Relaxed structures from a DFT study of a Si dangling bond (backed by three Si) near the interface of HfO2/SiO2 on Si(001)

They can include metastable forms and reference structures, such as a clean host or a free molecule. Learned potentials proposed many of the starting structures, and made any amorphous part.

A reaction's end (H6Hf33O131Si122), relaxed in r2SCAN:
292
Lattice="10.8885 0 0 0 10.8885 0 1.0762 -0.3654 37.9438" pbc="T T T"
O 2.818 2.73 0.135
O 8.346 8.125 0.194
Si 4.001 3.846 0.288
Si 9.486 9.284 0.254
Si 1.547 1.746 0.4
Si 2.012 7.054 0.368
Si 4.097 9.41 0.422
Si 7.194 7.017 0.477
Si 7.553 1.83 0.553
Si 9.268 3.655 0.678
Si 0.249 8.152 1.54
Si 2.802 0.068 1.603
Si 5.669 2.766 1.633
Si 8.491 0.031 1.7
Si 3.023 5.466 1.72
Si 5.631 8.22 1.744
Si 8.272 5.422 1.82
Si 0.117 2.748 1.921
Si 4.264 1.381 2.969
Si 9.776 6.814 3.002
Si 1.528 9.536 3
Si 7.041 9.589 3.044
Si 1.575 4.165 3.094
Si 4.345 6.81 3.122
Si 9.771 1.281 3.218
Si 6.904 4.097 3.153
Si 5.625 0.034 4.381
Si 2.942 2.746 4.389
Si 8.338 2.711 4.443
Si 0.207 5.499 4.441
Si 2.913 8.194 4.384
Si 8.405 8.186 4.377
Si 5.641 5.472 4.536
Si 0.256 10.832 4.508
Si 1.607 1.378 5.792
Si 6.971 1.371 5.787
Si 4.254 4.09 5.816
Si 9.727 4.098 5.776
Si 7.057 6.844 5.803
Si 1.564 6.853 5.784
Si 4.285 9.547 5.764
Si 9.733 9.505 5.814
Si 8.356 0.007 7.122
Si 0.21 2.734 7.134
Si 2.904 5.48 7.14
Si 5.66 8.196 7.14
Si 2.951 0.023 7.163
Si 5.636 2.738 7.151
Si 8.39 5.457 7.166
Si 0.204 8.163 7.174
Si 4.311 1.385 8.532
Si 9.713 1.37 8.483
Si 1.557 4.122 8.498
Si 6.999 4.091 8.507
Si 4.291 6.816 8.498
Si 9.741 6.811 8.546
Si 1.569 9.535 8.507
Si 7.023 9.553 8.511
Si 11.053 -0.014 9.837
Si 2.95 2.79 9.844
Si 5.69 0.031 9.877
Si 8.346 2.715 9.862
Si 11.094 5.448 9.895
Si 5.645 5.453 9.87
Si 2.948 8.187 9.866
Si 8.364 8.183 9.886
Si 1.558 1.387 11.084
Si 9.68 4.09 11.208
Si 1.581 6.827 11.228
Si 6.985 6.823 11.234
Si 4.35 9.543 11.209
Si 7.024 1.365 11.296
Si 4.313 4.111 11.282
Si 9.702 9.543 11.277
Si 2.963 0.093 12.415
Si 11.057 2.661 12.445
Si 2.961 5.521 12.616
Si 8.335 5.468 12.588
Si 5.676 8.19 12.643
Si 11.106 8.18 12.591
Si 8.326 -0.032 12.708
Si 5.673 2.735 12.669
Si 1.525 4.047 13.723
Si 1.664 9.614 13.761
Si 4.276 1.318 13.946
Si 9.782 1.33 13.94
Si 9.729 6.821 13.947
Si 7.008 4.127 14.043
Si 4.249 6.926 14.058
Si 6.997 9.489 14.169
Si 2.619 2.523 15.079
Si 10.935 5.188 15.088
Si 0.554 0.191 15.18
Si 8.725 2.973 15.202
Si 3.274 8.779 15.237
Si 5.843 5.773 15.323
Si 5.089 10.407 15.258
Si 8.235 7.853 15.473
O 1.564 1.397 15.628
O 9.842 4.089 15.694
O 7.054 6.771 15.782
H 0.84 5.816 16.168
O 3.05 3.345 16.415
O 8.173 2.192 16.528
O 11.192 10.253 16.58
H 5.364 -0.048 16.658
O 5.095 5.422 16.728
O 2.483 8.655 16.703
O 8.905 8.112 16.959
Si 1.278 9.366 17.551
O 6.465 3.567 17.889
Si 7.847 2.731 18.019
Si 2.581 3.393 17.963
O 10.019 5.923 17.99
O 1.057 3.986 18.084
Si 5.301 4.662 18.13
Si 9.778 7.514 18.201
O 11.218 8.251 18.241
O 9.212 3.484 18.514
O 2.673 1.907 18.569
O 3.816 4.222 18.647
Si 10.49 4.508 18.651
O 1.959 10.268 18.709
O 7.427 1.523 18.982
O 5.937 5.588 19.297
Si 2.063 0.775 19.531
O 8.993 7.751 19.631
O 11.451 1.298 19.894
O 6.659 10.087 19.987
O 10.717 4.766 20.221
Si 7.525 0.561 20.261
O 9.123 0.276 20.433
Si 6.378 5.204 20.811
O 2.929 0.601 20.879
Si 10.382 1.052 21.055
O 7.823 4.548 21.082
Si 9.19 8.007 21.225
Hf 5.99 8.818 21.319
O 5.276 4.17 21.439
O 6.375 6.678 21.511
O 10.361 8.971 21.582
O 7.075 1.222 21.656
O 3.245 5.774 21.663
Hf 9.71 4.482 21.828
O 10.022 2.435 21.899
O 4.137 8.248 21.878
O 9.316 6.598 22.081
O 7.851 8.588 22.055
O 2.842 3.159 22.17
Si 3.88 4.382 22.193
O 1.54 7.711 22.152
O 11.032 0.297 22.337
Si 3.004 7.201 22.369
O 5.38 10.297 22.58
Hf 3.144 1.051 22.792
O 11.285 4.829 23.144
Hf 0.684 9.251 23.123
Hf 7.575 6.654 23.332
O 2.575 9.972 23.289
Hf 6.57 0.865 23.542
O 4.897 1.978 23.587
O 1.582 1.827 23.734
O 6.461 5.026 23.816
O 3.831 4.618 23.851
O 8.852 4.882 23.949
Hf 10.426 1.555 23.958
O 8.4 1.999 24.008
O 3.338 7.225 24.044
O 5.871 7.635 24.035
Hf 4.428 9.211 24.127
Hf 1.837 3.843 24.172
Hf 10.423 6.051 24.728
O 11.455 7.846 24.659
O 10.626 10.617 24.734
O 8.723 7.473 24.783
O 6.211 10.162 24.894
Hf 7.496 3.625 25.009
Hf 5.031 5.941 24.98
O 3.709 0.353 25.057
O 10.991 3.088 25.256
O 6.573 1.687 25.55
O 1.372 5.496 25.464
Hf 4.535 2.217 25.724
O 2.709 3.026 25.899
O 5.581 4.029 25.926
Hf 2.148 7.332 26.008
O 3.707 8.787 26.029
O 6.692 6.287 26.315
O 3.752 6.038 26.505
O 8.593 9.787 26.521
O 9.782 6.012 26.601
Hf 6.809 -0.229 26.759
O 1.446 0.789 26.847
Hf 8.29 7.603 26.778
Hf 10.511 10.434 26.79
O 7.989 3.772 26.901
O 1.272 9.135 26.867
Hf 3.011 10.489 26.902
O 9.915 1.467 27.033
Hf 0.93 2.729 27.154
O 4.683 0.903 27.352
O 6.486 8.827 27.55
Hf 6.501 4.929 27.883
O 9.966 7.964 28.012
O 1.935 6.915 28.068
O 7.26 1.147 28.193
O 10.383 3.929 28.192
O 2.231 3.803 28.319
Hf 8.869 2.513 28.375
O 4.895 3.677 28.442
Hf 3.369 5.483 28.489
O 8.015 6.188 28.534
Hf 9.947 5.872 28.742
O 5.216 6.398 28.84
O 2.763 9.734 28.863
O 10.609 10.351 28.875
Hf 0.827 8.53 28.972
Hf 5.589 1.895 29.201
O 0.916 1.877 29.346
O 7.286 3.482 29.398
Hf 5.759 8.335 29.379
O 5.405 10.494 29.654
O 3.72 1.517 29.896
O 11.061 6.956 30.108
Hf 2.347 2.979 30.197
O 9.272 1.905 30.273
O 2.909 5.121 30.379
O 7.377 8.2 30.354
Hf 3.603 10.375 30.515
Hf 10.888 0.505 30.588
O 9.52 4.705 30.698
O 4.396 8.476 30.876
O 0.914 9.381 30.881
O 5.832 2.527 31.234
Hf 7.915 3.257 31.389
O 1.928 0.875 31.613
O 1.03 3.716 31.626
Si 10.555 4.541 31.916
Si 7.701 8.416 31.922
O 3.476 3.385 32.077
O 7.059 4.946 32.054
Hf 11.158 7.888 32.13
O 2.383 7.22 32.244
O 9.166 7.87 32.2
O 9.86 0.103 32.276
O 7.44 9.965 32.277
Si 4.813 2.61 32.511
Hf 2.492 5.193 32.453
O 7.784 1.713 32.614
O 11.217 5.833 32.613
O 6.491 7.603 32.743
O 3.206 9.844 32.676
Si 8.38 0.251 32.91
O 4.252 1.121 32.876
O 4.713 5.954 32.934
Hf 4.044 7.961 32.941
Si 2.738 0.476 32.992
O 9.709 3.639 33.007
Si 6.361 5.951 33.071
O 5.422 3.324 33.846
O 11.226 8.728 33.927
O 1.942 0.733 34.336
O 2.433 5.215 34.416
O 8.202 0.047 34.531
O 7.175 5.847 34.485
Si 9.98 3.435 34.656
O 3.399 7.64 34.804
O 11.512 2.863 34.89
O 8.824 2.462 35.161
O 9.274 7.478 35.197
O 3.464 2.534 35.315
O 9.604 4.905 35.26
Si 1.926 1.962 35.414
Si 5.085 2.806 35.373
Si 8.473 6.093 35.436
Si 2.444 6.467 35.435
Si 10.768 8.149 35.351
Si 7.811 1.246 35.542
O 6.202 1.607 35.538
O 11.809 6.965 35.735
O 5.372 3.823 36.621
O 10.818 9.227 36.595
O 1.801 1.307 36.897
H 10.829 4.696 36.891
O 2.881 5.91 36.898
O 7.847 6.11 36.935
O 8.196 0.822 37.043
H 7.533 3.817 37.014
H 5.827 9.617 37.157
H 8.182 3.567 37.275
O 11.124 3.865 37.279
O 4.107 7.895 37.888

A reaction's end (H6Hf33O131Si122), relaxed in HSE06:
292
Lattice="10.8885 0 0 0 10.8885 0 1.0762 -0.3654 37.9438" pbc="T T T"
O 2.79 2.748 0.16
O 8.355 8.044 0.207
Si 4.01 3.826 0.306
Si 9.458 9.239 0.286
Si 1.568 1.705 0.428
Si 2.052 7.104 0.365
Si 7.189 6.951 0.503
Si 4.141 9.442 0.478
Si 7.433 1.72 0.631
Si 9.069 3.472 0.641
Si 0.259 8.139 1.548
Si 2.81 0.059 1.657
Si 5.612 2.733 1.691
Si 3.007 5.459 1.71
Si 8.439 10.842 1.742
Si 10.934 2.719 1.843
Si 8.258 5.333 1.794
Si 5.635 8.179 1.766
Si 4.226 1.368 3.029
Si 1.519 4.138 3.044
Si 9.765 6.759 2.969
Si 1.507 9.527 3.017
Si 4.323 6.784 3.13
Si 7.019 9.527 3.092
Si 9.745 1.254 3.196
Si 6.879 4.074 3.167
Si 5.604 0.002 4.4
Si 2.878 2.737 4.389
Si 8.317 2.681 4.433
Si 0.185 5.466 4.426
Si 8.398 8.119 4.378
Si 2.892 8.174 4.386
Si 5.612 5.445 4.544
Si 0.226 10.819 4.508
Si 6.957 1.343 5.785
Si 1.571 1.36 5.797
Si 4.214 4.067 5.81
Si 9.706 4.068 5.764
Si 1.541 6.823 5.77
Si 7.036 6.807 5.809
Si 4.26 9.52 5.771
Si 9.712 9.469 5.801
Si 8.338 -0.025 7.111
Si 5.608 2.712 7.134
Si 11.069 2.714 7.133
Si 2.879 5.46 7.135
Si 5.641 8.169 7.136
Si 2.925 0.002 7.157
Si 8.37 5.422 7.161
Si 11.075 8.135 7.16
Si 9.689 1.342 8.472
Si 4.289 1.362 8.52
Si 1.533 4.1 8.488
Si 6.973 4.061 8.492
Si 4.269 6.793 8.488
Si 9.721 6.786 8.53
Si 1.547 9.51 8.493
Si 7.004 9.529 8.5
Si 11.033 -0.038 9.819
Si 8.321 2.688 9.845
Si 2.93 2.771 9.827
Si 5.671 0.009 9.862
Si 5.625 5.429 9.851
Si 11.075 5.427 9.881
Si 2.93 8.167 9.851
Si 8.347 8.16 9.868
Si 1.539 1.363 11.06
Si 9.66 4.068 11.185
Si 1.564 6.808 11.208
Si 6.965 6.801 11.209
Si 4.333 9.521 11.191
Si 7.003 1.342 11.28
Si 4.294 4.091 11.261
Si 9.684 9.521 11.255
Si 2.947 0.075 12.389
Si 11.039 2.639 12.417
Si 5.654 2.716 12.645
Si 8.317 5.45 12.559
Si 2.947 5.505 12.592
Si 5.662 8.168 12.619
Si 11.09 8.163 12.566
Si 8.31 -0.055 12.684
Si 1.51 4.029 13.687
Si 1.65 9.596 13.733
Si 4.258 1.3 13.917
Si 9.765 1.31 13.912
Si 9.71 6.805 13.913
Si 6.992 4.112 14.009
Si 4.237 6.908 14.037
Si 6.985 9.465 14.139
Si 2.604 2.51 15.047
Si 10.915 5.169 15.043
Si 0.543 0.178 15.147
Si 8.706 2.959 15.164
Si 3.265 8.766 15.202
Si 5.078 10.387 15.216
Si 5.839 5.758 15.298
Si 8.226 7.836 15.448
O 1.546 1.388 15.584
O 9.82 4.074 15.643
O 7.046 6.756 15.75
H 0.812 5.79 16.131
O 3.028 3.329 16.384
O 8.156 2.192 16.498
H 5.354 -0.075 16.618
O 11.195 10.249 16.552
O 5.108 5.398 16.708
O 2.486 8.657 16.674
O 8.899 8.093 16.934
Si 1.281 9.366 17.52
Si 2.572 3.388 17.933
O 6.461 3.545 17.892
Si 7.851 2.723 17.991
O 10.028 5.926 17.98
O 1.056 3.992 18.065
Si 5.301 4.645 18.112
Si 9.782 7.515 18.176
O 11.219 8.253 18.205
O 2.653 1.906 18.545
O 9.21 3.489 18.473
O 3.812 4.208 18.613
Si 10.489 4.506 18.628
O 1.958 10.266 18.682
O 7.458 1.509 18.956
O 5.929 5.569 19.285
Si 2.055 0.77 19.505
O 9.015 7.761 19.613
O 11.442 1.278 19.879
O 6.66 10.089 19.968
Si 7.527 0.558 20.242
O 10.702 4.743 20.201
O 9.119 0.268 20.442
Si 6.371 5.199 20.799
O 2.923 0.611 20.852
Si 10.383 1.044 21.047
O 7.812 4.549 21.085
Si 9.195 8 21.209
Hf 5.992 8.811 21.29
O 5.269 4.176 21.437
O 6.365 6.673 21.495
O 7.066 1.225 21.63
O 10.353 8.959 21.605
O 3.244 5.783 21.668
Hf 9.706 4.48 21.815
O 10.028 2.429 21.889
O 4.147 8.252 21.88
O 7.847 8.569 22.027
O 9.312 6.589 22.058
O 1.553 7.726 22.149
O 2.841 3.174 22.171
Si 3.879 4.393 22.194
O 11.037 0.296 22.328
Si 3.013 7.212 22.37
O 5.412 10.277 22.569
Hf 3.129 1.06 22.764
O 11.27 4.824 23.142
Hf 0.694 9.257 23.122
Hf 7.573 6.652 23.314
O 2.59 9.983 23.275
Hf 6.573 0.869 23.516
O 4.885 1.957 23.564
O 1.58 1.841 23.716
O 3.835 4.623 23.848
O 6.465 5.03 23.822
Hf 10.432 1.566 23.942
O 8.849 4.887 23.94
O 8.402 2.006 23.997
O 3.345 7.234 24.042
O 5.877 7.628 24.038
Hf 4.44 9.216 24.118
Hf 1.837 3.851 24.171
Hf 10.422 6.055 24.72
O 11.458 7.851 24.656
O 10.637 10.636 24.729
O 8.724 7.461 24.771
O 6.217 10.177 24.886
Hf 7.496 3.63 25.01
Hf 5.038 5.94 24.986
O 3.709 0.353 25.06
O 11.001 3.086 25.254
O 1.372 5.507 25.448
O 6.57 1.7 25.519
Hf 4.532 2.212 25.697
O 2.709 3.03 25.888
O 5.582 4.03 25.929
Hf 2.152 7.338 26.006
O 3.705 8.796 26.019
O 6.698 6.291 26.323
O 3.751 6.049 26.505
O 8.611 9.791 26.512
O 9.786 6.021 26.599
Hf 6.828 -0.217 26.742
Hf 8.304 7.602 26.77
Hf 10.529 10.452 26.783
O 1.457 0.796 26.852
O 7.985 3.775 26.906
O 1.279 9.143 26.867
Hf 3.019 10.494 26.9
O 9.93 1.48 27.041
Hf 0.937 2.734 27.156
O 4.689 0.925 27.339
O 6.51 8.846 27.544
Hf 6.512 4.941 27.891
O 9.976 7.954 28.015
O 1.939 6.921 28.063
O 7.261 1.167 28.171
O 10.385 3.939 28.2
O 2.241 3.807 28.319
Hf 8.874 2.521 28.376
O 4.911 3.709 28.467
Hf 3.38 5.49 28.489
O 8.026 6.196 28.541
Hf 9.959 5.883 28.741
O 5.221 6.423 28.839
O 2.768 9.744 28.864
O 10.622 10.349 28.864
Hf 0.831 8.533 28.971
Hf 5.6 1.909 29.196
O 0.919 1.892 29.356
O 7.299 3.485 29.407
Hf 5.789 8.356 29.372
O 5.414 10.513 29.632
O 3.733 1.536 29.89
O 11.064 6.958 30.11
Hf 2.353 2.992 30.203
O 9.265 1.885 30.264
O 2.897 5.125 30.373
O 7.397 8.243 30.365
Hf 3.617 10.4 30.5
Hf 10.891 0.505 30.579
O 9.549 4.658 30.773
O 4.426 8.508 30.862
O 0.9 9.379 30.879
O 5.858 2.509 31.245
Hf 7.932 3.254 31.398
O 1.943 0.878 31.593
O 1.071 3.706 31.673
Si 7.73 8.433 31.931
Si 10.59 4.51 31.988
O 3.52 3.412 32.06
O 7.079 4.934 32.086
Hf 11.176 7.881 32.138
O 2.42 7.232 32.229
O 9.188 7.876 32.2
O 9.889 0.114 32.281
O 7.475 9.974 32.315
Si 4.834 2.616 32.515
Hf 2.526 5.21 32.453
O 7.828 1.724 32.633
O 11.256 5.831 32.62
O 6.524 7.608 32.74
O 3.222 9.863 32.65
Si 8.42 0.265 32.932
O 4.248 1.139 32.876
O 4.752 5.979 32.946
Hf 4.091 7.982 32.901
Si 2.744 0.488 32.975
O 9.793 3.611 33.109
Si 6.399 5.96 33.092
O 5.426 3.313 33.863
O 11.225 8.691 33.952
O 1.922 0.767 34.3
O 2.48 5.288 34.415
O 7.218 5.86 34.498
O 8.266 0.067 34.551
Si 9.992 3.425 34.766
O 3.448 7.739 34.768
O 11.526 2.877 35.098
O 3.48 2.516 35.34
O 8.789 2.491 35.253
O 9.642 4.894 35.339
O 9.31 7.433 35.265
Si 5.108 2.773 35.386
Si 2.538 6.555 35.409
Si 10.787 8.137 35.389
O 6.198 1.553 35.509
Si 1.957 1.918 35.45
Si 8.494 6.054 35.492
Si 7.81 1.231 35.576
O 11.899 7.012 35.788
O 5.429 3.755 36.646
O 10.797 9.209 36.634
O 3.075 6.005 36.837
O 1.869 1.213 36.903
O 7.84 6.009 36.974
O 8.124 0.776 37.079
H 10.413 3.222 37.148
H 11.435 5.676 37.232
H 5.88 9.671 37.231
H 1.669 4.725 37.498
O 11.776 5.09 37.922
O 4.134 7.962 37.93

A reaction's end (H6Hf33O131Si122), relaxed in HSE06:
292
Lattice="10.8885 0 0 0 10.8885 0 1.0762 -0.3654 37.9438" pbc="T T T"
O 2.82 2.711 0.161
O 8.349 8.113 0.223
Si 3.999 3.826 0.302
Si 9.486 9.271 0.268
Si 1.551 1.726 0.414
Si 2.011 7.049 0.376
Si 4.096 9.402 0.442
Si 7.196 7.007 0.491
Si 7.545 1.817 0.579
Si 9.25 3.632 0.713
Si 2.801 0.057 1.623
Si 0.249 8.14 1.552
Si 8.488 0.014 1.711
Si 5.662 2.754 1.653
Si 3.019 5.453 1.724
Si 8.267 5.412 1.84
Si 5.63 8.206 1.755
Si 0.117 2.73 1.931
Si 4.262 1.369 2.984
Si 9.776 6.803 3.011
Si 1.526 9.524 3.01
Si 1.574 4.152 3.098
Si 4.343 6.793 3.127
Si 7.04 9.575 3.053
Si 9.77 1.264 3.226
Si 6.898 4.086 3.166
Si 5.624 0.02 4.385
Si 2.938 2.735 4.394
Si 8.337 2.698 4.444
Si 0.206 5.485 4.443
Si 2.913 8.18 4.386
Si 8.405 8.173 4.382
Si 5.636 5.46 4.544
Si 0.254 10.817 4.515
Si 1.605 1.367 5.792
Si 6.97 1.358 5.786
Si 4.25 4.078 5.819
Si 9.726 4.084 5.773
Si 1.563 6.84 5.782
Si 7.056 6.832 5.804
Si 4.283 9.534 5.764
Si 9.73 9.491 5.816
Si 8.355 -0.004 7.117
Si 0.208 2.723 7.129
Si 5.634 2.725 7.146
Si 2.902 5.469 7.137
Si 5.659 8.184 7.136
Si 2.95 0.011 7.159
Si 8.389 5.444 7.162
Si 0.204 8.149 7.17
Si 4.309 1.373 8.524
Si 9.711 1.359 8.475
Si 1.554 4.11 8.489
Si 6.997 4.078 8.498
Si 4.289 6.805 8.49
Si 9.741 6.798 8.538
Si 1.568 9.524 8.498
Si 7.022 9.541 8.502
Si 11.052 -0.026 9.822
Si 8.345 2.704 9.85
Si 2.949 2.78 9.831
Si 5.69 0.019 9.866
Si 5.643 5.441 9.855
Si 11.094 5.436 9.883
Si 2.949 8.177 9.854
Si 8.363 8.172 9.872
Si 1.556 1.375 11.065
Si 9.68 4.08 11.192
Si 1.582 6.817 11.211
Si 6.982 6.812 11.214
Si 4.35 9.532 11.195
Si 7.023 1.354 11.281
Si 4.311 4.101 11.265
Si 9.702 9.533 11.258
Si 2.963 0.084 12.393
Si 11.056 2.649 12.423
Si 5.671 2.726 12.647
Si 2.963 5.514 12.596
Si 8.334 5.46 12.563
Si 5.677 8.178 12.623
Si 11.105 8.17 12.568
Si 8.325 -0.045 12.686
Si 1.526 4.038 13.694
Si 1.666 9.604 13.734
Si 4.274 1.309 13.921
Si 9.78 1.319 13.916
Si 9.726 6.814 13.919
Si 7.007 4.12 14.013
Si 4.252 6.917 14.039
Si 7 9.475 14.143
Si 0.556 0.183 15.148
Si 2.617 2.517 15.051
Si 10.929 5.177 15.051
Si 8.719 2.965 15.17
Si 3.278 8.773 15.205
Si 5.092 10.395 15.221
Si 5.851 5.765 15.301
Si 8.238 7.844 15.451
O 1.561 1.391 15.584
O 9.834 4.081 15.647
O 7.058 6.764 15.751
H 0.824 5.798 16.139
O 3.035 3.334 16.391
O 8.165 2.196 16.5
H 5.368 -0.066 16.622
O 11.205 10.251 16.55
O 5.116 5.404 16.708
O 2.495 8.661 16.674
O 8.909 8.101 16.937
Si 1.289 9.369 17.521
Si 2.576 3.393 17.939
O 6.463 3.546 17.887
Si 7.853 2.725 17.995
O 10.034 5.93 17.98
O 1.058 3.996 18.068
Si 5.305 4.648 18.112
Si 9.79 7.518 18.18
O 11.227 8.256 18.205
O 9.212 3.493 18.474
O 2.655 1.911 18.552
O 3.816 4.214 18.614
Si 10.491 4.509 18.632
O 1.965 10.27 18.681
O 7.458 1.513 18.959
O 5.935 5.57 19.285
Si 2.057 0.772 19.509
O 9.019 7.763 19.614
O 11.442 1.274 19.88
O 6.657 10.089 19.968
Si 7.525 0.558 20.245
O 10.702 4.746 20.204
O 9.118 0.267 20.44
Si 6.37 5.199 20.801
O 2.924 0.61 20.855
Si 10.381 1.042 21.048
O 7.809 4.546 21.086
Si 9.192 8 21.212
Hf 5.988 8.812 21.292
O 5.264 4.177 21.435
O 6.362 6.673 21.495
O 7.064 1.221 21.634
O 10.35 8.958 21.609
O 3.238 5.781 21.667
Hf 9.703 4.477 21.818
O 10.025 2.426 21.888
O 4.143 8.249 21.875
O 7.844 8.569 22.027
O 9.308 6.587 22.058
O 1.549 7.725 22.149
O 2.839 3.171 22.17
Si 3.874 4.391 22.193
O 11.034 0.294 22.329
Si 3.009 7.21 22.368
O 5.406 10.276 22.573
Hf 3.128 1.057 22.768
O 11.267 4.82 23.143
Hf 0.691 9.255 23.125
Hf 7.568 6.651 23.316
O 2.587 9.981 23.276
Hf 6.57 0.865 23.522
O 4.882 1.955 23.57
O 1.576 1.837 23.716
O 3.829 4.622 23.847
O 6.46 5.027 23.821
Hf 10.428 1.562 23.944
O 8.845 4.884 23.938
O 8.397 2.003 23.998
O 3.341 7.233 24.04
O 5.872 7.627 24.037
Hf 4.436 9.214 24.122
Hf 1.833 3.848 24.171
Hf 10.416 6.053 24.72
O 11.454 7.849 24.657
O 10.632 10.632 24.731
O 8.718 7.458 24.772
O 6.212 10.172 24.89
Hf 7.491 3.627 25.009
Hf 5.033 5.938 24.985
O 3.705 0.349 25.065
O 10.996 3.08 25.254
O 1.366 5.503 25.448
O 6.566 1.695 25.523
Hf 4.528 2.207 25.703
O 2.705 3.025 25.888
O 5.577 4.026 25.927
Hf 2.148 7.333 26.006
O 3.7 8.791 26.021
O 6.689 6.286 26.321
O 3.746 6.043 26.504
O 8.603 9.785 26.515
O 9.779 6.015 26.595
Hf 6.82 -0.226 26.75
Hf 8.295 7.597 26.772
Hf 10.521 10.445 26.786
O 1.452 0.789 26.855
O 7.978 3.77 26.905
O 1.274 9.138 26.869
Hf 3.014 10.487 26.907
O 9.924 1.473 27.043
Hf 0.93 2.727 27.154
O 4.685 0.916 27.345
O 6.5 8.839 27.553
Hf 6.503 4.934 27.889
O 9.97 7.951 28.012
O 1.934 6.915 28.062
O 7.256 1.156 28.179
O 10.382 3.93 28.189
O 2.235 3.799 28.318
Hf 8.867 2.517 28.377
O 4.901 3.694 28.462
Hf 3.371 5.483 28.489
O 8.019 6.191 28.532
Hf 9.951 5.876 28.738
O 5.212 6.411 28.838
O 2.767 9.731 28.869
O 10.615 10.345 28.867
Hf 0.827 8.528 28.969
Hf 5.59 1.899 29.198
O 0.918 1.879 29.359
O 7.289 3.478 29.405
Hf 5.769 8.346 29.382
O 5.403 10.497 29.643
O 3.726 1.52 29.899
O 11.061 6.955 30.106
Hf 2.351 2.983 30.199
O 9.265 1.894 30.267
O 2.9 5.115 30.375
O 7.381 8.22 30.366
Hf 3.61 10.38 30.517
Hf 10.887 0.5 30.584
O 9.533 4.683 30.718
O 4.414 8.491 30.884
O 0.901 9.375 30.878
O 5.844 2.514 31.243
Hf 7.923 3.25 31.396
O 1.934 0.86 31.614
O 1.048 3.71 31.641
Si 10.571 4.528 31.932
Si 7.715 8.42 31.93
O 3.495 3.393 32.068
O 7.071 4.935 32.077
Hf 11.165 7.882 32.133
O 2.4 7.22 32.248
O 9.176 7.87 32.196
O 9.869 0.107 32.277
O 7.457 9.963 32.305
Si 4.819 2.604 32.512
Hf 2.506 5.195 32.455
O 7.804 1.712 32.623
O 11.236 5.829 32.605
O 6.511 7.6 32.747
O 3.217 9.844 32.676
Si 8.398 0.254 32.923
O 4.246 1.122 32.872
O 4.735 5.963 32.943
Hf 4.06 7.961 32.946
Si 2.741 0.47 32.993
O 9.739 3.633 33.033
Si 6.38 5.953 33.083
O 5.417 3.306 33.856
O 11.221 8.72 33.932
O 1.947 0.728 34.336
O 2.448 5.229 34.415
O 8.23 0.056 34.544
O 7.192 5.854 34.495
Si 9.998 3.429 34.682
O 3.42 7.645 34.808
O 11.525 2.85 34.919
O 8.834 2.468 35.187
O 9.29 7.468 35.215
O 3.474 2.508 35.331
O 9.616 4.9 35.276
Si 1.937 1.94 35.429
Si 5.092 2.784 35.382
Si 2.463 6.477 35.437
Si 10.779 8.146 35.361
O 6.217 1.595 35.538
Si 8.487 6.088 35.451
Si 7.826 1.247 35.556
O 11.834 6.979 35.738
O 5.377 3.79 36.637
O 10.818 9.214 36.613
O 1.819 1.279 36.906
H 10.778 4.656 36.914
O 2.892 5.919 36.9
O 7.862 6.1 36.947
O 8.198 0.826 37.06
H 7.537 3.808 37.067
H 5.822 9.61 37.177
O 11.077 3.829 37.298
H 8.173 3.559 37.363
O 4.102 7.895 37.916
